Relaxed structures from a DFT study of Ni on Au's site at the top of the slip by 1/6[11-2] on (111) in Au (Fm-3m)

They can include metastable forms and reference structures, such as a clean host or a free molecule. Learned potentials proposed many of the starting structures, and made any amorphous part.

A guest at one site (Au107Ni, net moment 0.3 μB), relaxed in r2SCAN with the slip held:
108
Lattice="8.7494 -5.0515 0 0 10.1029 0 0.802 0.4631 21.5242" pbc="T T T"
Au 5.829 -1.683 1.147
Au 7.291 0.843 1.146
Au 1.457 5.89 1.147
Au 4.375 5.892 1.146
Au 8.749 -1.686 1.15
Au 1.459 0.842 1.154
Au 4.374 0.843 1.153
Au 2.917 3.366 1.153
Au 5.836 3.37 1.153
Au 8.75 3.37 1.152
Au 7.294 5.893 1.152
Au 2.915 8.42 1.15
Au 8.752 -3.369 3.545
Au 4.366 -0.837 3.543
Au 7.285 -0.84 3.527
Au 2.919 1.685 3.546
Au 5.836 1.687 3.535
Au 8.746 1.682 3.529
Au 1.458 4.199 3.543
Au 4.379 4.211 3.535
Au 2.915 6.729 3.527
Au 5.83 6.733 3.529
Au 1.458 9.264 3.545
Au 7.302 4.216 3.553
Au 7.272 -2.519 5.9
Au 5.816 0.012 5.924
Au 8.741 -0.008 5.908
Au 4.392 2.536 5.92
Au 7.306 2.537 5.931
Au 2.918 5.03 5.924
Au 5.85 5.058 5.931
Au 1.454 7.557 5.9
Au 4.364 7.574 5.908
Au 2.889 0.019 5.951
Au 1.461 2.492 5.951
Au 8.783 5.071 5.968
Ni 1.469 0.848 8.237
Au 5.826 -1.682 8.292
Au 8.759 -1.712 8.261
Au 4.282 0.835 8.313
Au 7.281 0.856 8.295
Au 2.864 3.291 8.313
Au 5.837 3.37 8.31
Au 8.81 3.439 8.312
Au 1.456 5.886 8.292
Au 4.381 5.877 8.295
Au 7.383 5.91 8.312
Au 2.897 8.442 8.261
Au 2.233 -0.337 10.618
Au 0.825 2.102 10.618
Au 6.632 -2.903 10.739
Au 5.178 -0.379 10.741
Au 8.105 -0.398 10.722
Au 2.261 4.674 10.741
Au 0.801 7.195 10.739
Au 3.708 7.219 10.722
Au 6.641 2.139 10.751
Au 3.733 2.155 10.764
Au 5.173 4.682 10.751
Au 8.081 4.665 10.76
Au 5.178 -2.067 13.126
Au 8.108 -2.072 13.102
Au 0.816 0.471 13.095
Au 3.711 0.453 13.113
Au 6.636 0.453 13.13
Au 2.248 2.988 13.113
Au 5.173 2.987 13.142
Au 8.095 2.989 13.139
Au 0.799 5.518 13.126
Au 3.711 5.521 13.13
Au 6.636 5.516 13.139
Au 2.26 8.058 13.102
Au 8.1 -3.746 15.504
Au 3.718 -1.221 15.506
Au 6.638 -1.226 15.509
Au 2.262 1.306 15.502
Au 5.176 1.3 15.514
Au 8.092 1.304 15.515
Au 0.801 3.831 15.506
Au 3.714 3.832 15.514
Au 6.633 3.83 15.519
Au 2.257 6.361 15.509
Au 5.175 6.356 15.515
Au 0.806 8.888 15.504
Au 6.636 -2.906 17.896
Au 2.261 -0.378 17.894
Au 5.176 -0.38 17.898
Au 8.092 -0.38 17.897
Au 0.803 2.147 17.894
Au 3.718 2.146 17.898
Au 6.635 2.146 17.903
Au 2.259 4.672 17.898
Au 5.176 4.673 17.903
Au 8.095 4.674 17.896
Au 0.802 7.2 17.896
Au 3.717 7.198 17.897
Au 5.176 -2.063 20.284
Au 8.094 -2.064 20.285
Au 0.803 0.463 20.285
Au 3.718 0.463 20.287
Au 6.634 0.463 20.286
Au 2.26 2.988 20.287
Au 5.176 2.989 20.289
Au 8.094 2.99 20.286
Au 0.801 5.515 20.284
Au 3.718 5.514 20.286
Au 6.637 5.514 20.286
Au 2.26 8.042 20.285

A guest at one site (Au107Ni, net moment 0.3 μB), relaxed in r2SCAN with the slip held:
108
Lattice="8.7494 -5.0515 0 0 10.1029 0 0.802 0.4631 21.5242" pbc="T T T"
Au 5.833 -1.688 1.149
Au 8.747 -1.682 1.149
Au 8.753 3.37 1.149
Au 1.455 5.895 1.149
Au 7.294 5.895 1.149
Au 2.917 8.416 1.149
Au 1.469 0.848 1.164
Au 4.375 0.845 1.164
Au 7.281 0.848 1.163
Au 2.919 3.366 1.164
Au 5.83 3.366 1.164
Au 4.375 5.882 1.163
Au 8.761 -3.36 3.537
Au 4.374 -0.857 3.523
Au 7.278 -0.835 3.537
Au 8.737 1.692 3.537
Au 1.445 4.217 3.523
Au 7.305 4.217 3.523
Au 2.915 6.721 3.537
Au 5.833 6.721 3.537
Au 1.471 9.268 3.537
Au 2.95 1.703 3.582
Au 5.8 1.703 3.581
Au 4.375 4.171 3.581
Au 7.291 -2.525 5.902
Au 8.749 0 5.902
Au 2.947 0.053 5.904
Au 5.801 0.054 5.903
Au 1.52 2.525 5.904
Ni 4.375 2.526 5.896
Au 7.23 2.526 5.904
Au 2.948 4.997 5.903
Au 5.803 4.998 5.904
Au 8.75 5.052 5.904
Au 1.458 7.577 5.902
Au 4.374 7.577 5.902
Au 4.376 0.882 8.232
Au 2.951 3.349 8.232
Au 5.799 3.348 8.233
Au 5.834 -1.67 8.274
Au 8.763 -1.691 8.278
Au 1.444 0.833 8.294
Au 7.305 0.833 8.291
Au 8.737 3.359 8.278
Au 1.471 5.887 8.274
Au 4.373 5.909 8.291
Au 7.278 5.887 8.278
Au 2.917 8.435 8.278
Au 6.631 -2.902 10.732
Au 2.26 -0.381 10.743
Au 5.173 -0.368 10.719
Au 8.095 -0.381 10.738
Au 0.8 2.148 10.743
Au 3.716 2.146 10.719
Au 6.633 2.155 10.724
Au 2.268 4.663 10.719
Au 5.183 4.667 10.724
Au 8.093 4.673 10.735
Au 0.803 7.193 10.732
Au 3.717 7.201 10.738
Au 5.176 -2.06 13.127
Au 8.091 -2.062 13.131
Au 0.8 0.462 13.132
Au 3.72 0.465 13.125
Au 6.634 0.464 13.124
Au 2.263 2.989 13.125
Au 5.177 2.989 13.123
Au 8.093 2.987 13.128
Au 0.804 5.513 13.127
Au 3.719 5.513 13.124
Au 6.634 5.515 13.128
Au 2.26 8.038 13.131
Au 8.093 -3.746 15.518
Au 3.719 -1.22 15.515
Au 6.634 -1.22 15.516
Au 2.261 1.305 15.515
Au 5.177 1.305 15.514
Au 8.092 1.305 15.516
Au 0.803 3.831 15.515
Au 3.719 3.831 15.514
Au 6.635 3.83 15.515
Au 2.26 6.355 15.516
Au 5.176 6.356 15.516
Au 0.802 8.882 15.518
Au 6.635 -2.905 17.904
Au 2.261 -0.378 17.904
Au 5.177 -0.378 17.904
Au 8.093 -0.379 17.902
Au 0.803 2.147 17.904
Au 3.718 2.147 17.904
Au 6.634 2.147 17.905
Au 2.261 4.672 17.904
Au 5.177 4.672 17.905
Au 8.093 4.672 17.904
Au 0.802 7.198 17.904
Au 3.719 7.198 17.902
Au 5.176 -2.066 20.291
Au 8.093 -2.063 20.288
Au 0.804 0.464 20.291
Au 3.72 0.464 20.294
Au 6.634 0.464 20.293
Au 2.262 2.989 20.294
Au 5.177 2.989 20.295
Au 8.092 2.989 20.294
Au 0.799 5.516 20.291
Au 3.718 5.513 20.293
Au 6.635 5.513 20.294
Au 2.261 8.04 20.288

A guest at one site (Au107Ni, net moment 0.3 μB), relaxed in r2SCAN with the slip held:
108
Lattice="8.7494 -5.0515 0 0 10.1029 0 0.802 0.4631 21.5242" pbc="T T T"
Au 8.737 -1.677 1.142
Au 5.846 3.375 1.141
Au 2.916 8.404 1.142
Au 5.82 -1.677 1.156
Au 7.279 0.85 1.156
Au 1.492 0.861 1.201
Au 4.341 0.862 1.201
Au 2.917 3.329 1.201
Au 8.762 3.374 1.156
Au 1.458 5.879 1.156
Au 4.375 5.879 1.156
Au 7.303 5.901 1.156
Au 8.81 -3.368 3.522
Au 4.344 -0.788 3.521
Au 7.291 -0.842 3.521
Ni 2.917 1.684 3.521
Au 5.772 1.684 3.522
Au 8.749 1.684 3.521
Au 1.489 4.156 3.521
Au 4.344 4.156 3.522
Au 7.291 4.21 3.522
Au 2.916 6.735 3.521
Au 5.833 6.735 3.521
Au 1.489 9.314 3.522
Au 2.916 0.039 5.843
Au 1.492 2.506 5.843
Au 4.341 2.507 5.843
Au 7.303 -2.533 5.887
Au 5.845 -0.008 5.901
Au 8.762 -0.007 5.887
Au 7.279 2.518 5.887
Au 5.82 5.045 5.887
Au 8.736 5.044 5.902
Au 2.916 5.066 5.901
Au 1.458 7.592 5.887
Au 4.375 7.592 5.887
Au 5.836 -1.686 8.284
Au 8.759 -1.689 8.269
Au 1.461 0.843 8.269
Au 4.372 0.843 8.269
Au 7.294 0.84 8.283
Au 2.916 3.365 8.269
Au 5.823 3.362 8.269
Au 8.747 3.366 8.285
Au 1.458 5.897 8.284
Au 4.374 5.897 8.283
Au 7.289 5.892 8.285
Au 2.917 8.43 8.269
Au 6.633 -2.905 10.741
Au 2.259 -0.378 10.734
Au 5.177 -0.376 10.736
Au 8.095 -0.381 10.736
Au 0.802 2.146 10.734
Au 3.718 2.147 10.733
Au 6.635 2.148 10.736
Au 2.263 4.672 10.736
Au 5.178 4.672 10.736
Au 8.092 4.672 10.742
Au 0.801 7.197 10.741
Au 3.717 7.201 10.736
Au 5.176 -2.062 13.134
Au 8.094 -2.063 13.132
Au 0.803 0.463 13.133
Au 3.719 0.463 13.132
Au 6.634 0.463 13.133
Au 2.261 2.989 13.132
Au 5.176 2.989 13.132
Au 8.093 2.988 13.136
Au 0.802 5.513 13.134
Au 3.719 5.514 13.133
Au 6.635 5.515 13.136
Au 2.261 8.041 13.132
Au 8.094 -3.746 15.522
Au 3.718 -1.22 15.522
Au 6.635 -1.221 15.521
Au 2.26 1.305 15.522
Au 5.176 1.305 15.523
Au 8.093 1.305 15.522
Au 0.803 3.83 15.522
Au 3.718 3.83 15.523
Au 6.634 3.83 15.522
Au 2.26 6.356 15.521
Au 5.176 6.356 15.522
Au 0.803 8.883 15.522
Au 6.635 -2.904 17.907
Au 2.262 -0.378 17.912
Au 5.176 -0.378 17.911
Au 8.091 -0.378 17.909
Au 0.804 2.147 17.912
Au 3.718 2.147 17.913
Au 6.633 2.147 17.912
Au 2.26 4.671 17.911
Au 5.176 4.671 17.912
Au 8.095 4.674 17.909
Au 0.802 7.198 17.907
Au 3.718 7.195 17.909
Au 5.176 -2.066 20.292
Au 8.09 -2.061 20.292
Au 0.812 0.469 20.306
Au 3.719 0.466 20.307
Au 6.625 0.469 20.306
Au 2.263 2.987 20.307
Au 5.174 2.987 20.307
Au 8.096 2.991 20.291
Au 0.799 5.516 20.292
Au 3.718 5.503 20.306
Au 6.638 5.516 20.291
Au 2.261 8.037 20.292

A guest at one site (Au107Ni, net moment 0.3 μB), relaxed in r2SCAN with the slip held:
108
Lattice="8.7494 -5.0515 0 0 10.1029 0 0.802 0.4631 21.5242" pbc="T T T"
Au 5.833 -1.684 1.14
Au 8.78 -1.738 1.14
Ni 1.458 0.842 1.14
Au 4.314 0.842 1.14
Au 7.291 0.842 1.14
Au 2.886 3.315 1.14
Au 5.833 3.368 1.14
Au 8.78 3.421 1.14
Au 1.458 5.893 1.14
Au 4.375 5.894 1.14
Au 7.352 5.893 1.14
Au 2.885 8.473 1.14
Au 8.783 -3.387 3.461
Au 4.387 -0.849 3.519
Au 7.304 -0.849 3.506
Au 2.883 1.664 3.461
Au 5.821 1.676 3.506
Au 8.749 1.698 3.506
Au 1.458 4.224 3.519
Au 4.362 4.203 3.506
Au 7.278 4.202 3.52
Au 2.917 6.75 3.506
Au 5.845 6.728 3.506
Au 1.458 9.3 3.461
Au 7.301 -2.532 5.879
Au 2.914 0.001 5.879
Au 5.835 -0.002 5.894
Au 8.75 0.004 5.894
Au 1.458 2.523 5.879
Au 4.365 2.52 5.879
Au 7.288 2.524 5.894
Au 5.83 5.049 5.894
Au 2.916 5.055 5.894
Au 8.752 5.053 5.879
Au 1.458 7.589 5.879
Au 4.378 7.575 5.894
Au 5.835 -1.685 8.284
Au 8.75 -1.684 8.282
Au 1.458 0.842 8.28
Au 4.373 0.841 8.282
Au 7.291 0.842 8.287
Au 2.915 3.366 8.282
Au 5.831 3.366 8.284
Au 8.75 3.369 8.282
Au 1.459 5.896 8.284
Au 4.375 5.893 8.287
Au 7.293 5.893 8.282
Au 2.916 8.42 8.282
Au 6.635 -2.905 10.743
Au 2.26 -0.378 10.742
Au 5.176 -0.378 10.744
Au 8.094 -0.379 10.744
Au 0.802 2.146 10.742
Au 3.719 2.147 10.743
Au 6.635 2.147 10.745
Au 2.26 4.672 10.744
Au 5.177 4.672 10.745
Au 8.093 4.673 10.743
Au 0.802 7.199 10.743
Au 3.718 7.199 10.744
Au 5.177 -2.062 13.139
Au 8.094 -2.063 13.14
Au 0.802 0.463 13.14
Au 3.718 0.463 13.141
Au 6.635 0.463 13.14
Au 2.26 2.988 13.141
Au 5.176 2.988 13.14
Au 8.094 2.989 13.14
Au 0.802 5.514 13.139
Au 3.718 5.514 13.14
Au 6.636 5.515 13.14
Au 2.26 8.041 13.14
Au 8.095 -3.746 15.53
Au 3.717 -1.22 15.53
Au 6.632 -1.219 15.527
Au 2.26 1.305 15.532
Au 5.175 1.305 15.53
Au 8.093 1.305 15.525
Au 0.802 3.829 15.53
Au 3.718 3.829 15.53
Au 6.637 3.832 15.527
Au 2.26 6.353 15.527
Au 5.177 6.357 15.525
Au 0.803 8.883 15.53
Au 6.632 -2.903 17.91
Au 2.26 -0.376 17.925
Au 5.167 -0.373 17.924
Au 8.09 -0.377 17.91
Au 0.805 2.146 17.925
Au 3.716 2.145 17.925
Au 6.638 2.149 17.91
Au 2.26 4.661 17.924
Au 5.18 4.674 17.91
Au 8.103 4.678 17.924
Au 0.802 7.195 17.91
Au 3.718 7.195 17.91
Au 5.164 -2.056 20.298
Au 8.08 -2.055 20.285
Au 0.836 0.483 20.343
Au 3.685 0.483 20.343
Au 6.623 0.471 20.298
Au 2.261 2.95 20.343
Au 5.19 2.996 20.284
Au 8.106 2.995 20.298
Au 0.801 5.5 20.298
Au 3.719 5.5 20.298
Au 6.647 5.522 20.298
Au 2.26 8.026 20.285

A guest at one site (Au107Ni, net moment 0.3 μB), relaxed in r2SCAN with the slip held:
108
Lattice="8.7494 -5.0515 0 0 10.1029 0 0.802 0.4631 21.5242" pbc="T T T"
Au 5.846 -1.69 1.124
Au 8.749 -1.669 1.137
Au 1.425 0.822 1.079
Au 4.363 0.834 1.124
Au 7.291 0.856 1.124
Au 2.904 3.361 1.124
Au 5.82 3.36 1.138
Au 8.749 3.406 1.079
Au 1.459 5.908 1.124
Au 4.387 5.886 1.124
Au 7.325 5.874 1.079
Au 2.929 8.412 1.137
Au 8.749 -3.37 3.497
Au 4.377 -0.844 3.512
Au 7.291 -0.838 3.512
Au 2.906 1.678 3.497
Au 5.83 1.682 3.512
Au 8.749 1.696 3.498
Au 1.458 4.213 3.512
Au 4.372 4.208 3.512
Au 7.294 4.211 3.497
Au 2.92 6.734 3.512
Au 5.843 6.729 3.498
Au 1.456 9.262 3.497
Au 7.292 -2.526 5.892
Au 2.915 0 5.892
Au 5.833 0 5.897
Au 8.75 0.003 5.895
Au 1.457 2.525 5.892
Au 4.372 2.524 5.895
Au 7.292 2.527 5.892
Au 2.916 5.051 5.897
Au 5.834 5.051 5.892
Au 8.749 5.052 5.89
Au 1.458 7.579 5.892
Au 4.377 7.576 5.895
Au 5.833 -1.684 8.291
Au 8.75 -1.684 8.29
Au 1.459 0.842 8.289
Au 4.374 0.842 8.291
Au 7.291 0.842 8.29
Au 2.916 3.367 8.291
Au 5.833 3.368 8.289
Au 8.749 3.368 8.289
Au 1.458 5.894 8.291
Au 4.375 5.893 8.29
Au 7.292 5.893 8.289
Au 2.916 8.42 8.29
Au 8.094 -0.379 10.749
Au 6.635 2.147 10.749
Au 5.177 4.672 10.749
Au 3.719 7.199 10.749
Au 6.635 -2.905 10.75
Au 2.26 -0.379 10.751
Au 5.177 -0.379 10.75
Au 0.802 2.146 10.751
Au 3.718 2.147 10.751
Au 2.26 4.673 10.75
Au 8.093 4.672 10.751
Au 0.802 7.199 10.75
Au 5.174 -2.061 13.145
Au 8.093 -2.064 13.148
Au 0.802 0.463 13.15
Au 3.717 0.464 13.148
Au 6.635 0.463 13.143
Au 2.26 2.987 13.148
Au 5.179 2.99 13.145
Au 8.094 2.99 13.148
Au 0.802 5.511 13.145
Au 3.719 5.515 13.143
Au 6.637 5.515 13.148
Au 2.259 8.041 13.148
Au 8.096 -3.748 15.543
Au 3.708 -1.215 15.542
Au 6.632 -1.219 15.528
Au 2.257 1.303 15.543
Au 5.18 1.307 15.528
Au 8.094 1.302 15.528
Au 0.802 3.819 15.542
Au 3.722 3.832 15.528
Au 6.645 3.837 15.543
Au 2.26 6.353 15.528
Au 5.174 6.358 15.528
Au 0.802 8.885 15.543
Au 6.622 -2.897 17.903
Au 5.165 -0.371 17.916
Au 8.093 -0.393 17.916
Au 3.731 2.154 17.902
Au 6.648 2.153 17.916
Au 2.261 4.658 17.916
Au 5.189 4.68 17.916
Au 0.802 7.184 17.903
Au 3.706 7.205 17.916
Au 2.227 -0.359 17.961
Au 0.802 2.108 17.961
Au 8.127 4.692 17.961
Au 5.177 -2.063 20.282
Au 8.124 -2.116 20.282
Ni 0.802 0.463 20.282
Au 3.658 0.463 20.282
Au 6.635 0.463 20.282
Au 2.23 2.936 20.282
Au 5.177 2.989 20.282
Au 8.123 3.042 20.282
Au 0.802 5.515 20.282
Au 3.718 5.515 20.282
Au 6.696 5.514 20.282
Au 2.229 8.094 20.282
